Relaxed structures: F-43m NiMnSb(110) on Pm-3m FeCo(110)

1 cell of NiMnSb(110) on 2 of FeCo(110), with [1-10] along [1-10]; the film is strained by −3.6% and −3.6% in the plane and +4.0% along its normal. The learned potential PET-MAD placed the film on the substrate, for up to three pairs of terminations. DFT then relaxed up to 6 Å on each side of the interface, with the rest of the substrate held and the rest of the film rigid, and the same atoms of each slab alone.

The interface (12 Co, 12 Fe, 6 Mn, 6 Ni and 6 Sb atoms), relaxed in r2SCAN+rVV10:
42
Lattice="0 3.9993 0 -5.6559 0 0 0 0 36" pbc="T T F"
Co -4.242 0 6.559
Co -1.414 0 6.559
Fe -2.828 2 6.559
Fe 0 2 6.559
Fe -2.828 0 8.558
Fe 0 0 8.558
Co -4.242 2 8.558
Co -1.414 2 8.558
Co -4.242 0 10.558
Co -1.414 0 10.558
Fe -2.828 2 10.558
Fe 0 2 10.558
Fe -2.827 0 12.551
Fe -0.002 0 12.551
Co -4.243 2 12.552
Co -1.413 2 12.551
Co -4.248 0 14.532
Co -1.405 0 14.541
Fe -2.825 2 14.557
Fe -0.001 2 14.58
Fe -5.631 0 16.545
Fe -2.86 0 16.496
Co -4.236 2 16.534
Co -1.422 2 16.528
Ni -0.02 1.999 18.566
Mn -4.218 3.998 18.689
Sb -1.52 3.998 18.743
Sb -4.321 1.999 20.783
Mn -1.413 1.999 20.83
Ni -2.857 3.998 20.863
Ni -0.014 1.999 22.953
Mn -4.25 3.998 22.95
Sb -1.475 3.998 22.971
Sb -4.28 1.999 25.086
Mn -1.452 1.999 25.086
Ni -2.866 3.998 25.086
Ni -0.038 1.999 27.242
Mn -4.28 3.998 27.242
Sb -1.452 3.998 27.242
Sb -4.28 1.999 29.398
Mn -1.452 1.999 29.398
Ni -2.866 3.998 29.398

The strained slab of F-43m NiMnSb(110) alone (6 Mn, 6 Ni and 6 Sb atoms), relaxed in r2SCAN+rVV10:
18
Lattice="0 3.9993 0 -5.6559 0 0 0 0 24" pbc="T T F"
Sb -1.539 3.999 6.546
Mn -4.295 3.999 6.723
Ni -0.068 1.999 6.79
Sb -4.28 1.999 8.82
Mn -1.409 1.999 8.785
Ni -2.83 3.998 8.819
Mn -4.239 3.998 10.932
Sb -1.468 3.998 10.943
Ni -0.008 1.998 10.951
Sb -4.276 1.998 13.078
Mn -1.448 1.998 13.078
Ni -2.862 3.997 13.078
Ni -0.034 1.998 15.234
Mn -4.276 3.997 15.234
Sb -1.448 3.997 15.234
Sb -4.276 1.998 17.39
Mn -1.448 1.998 17.39
Ni -2.862 3.997 17.39
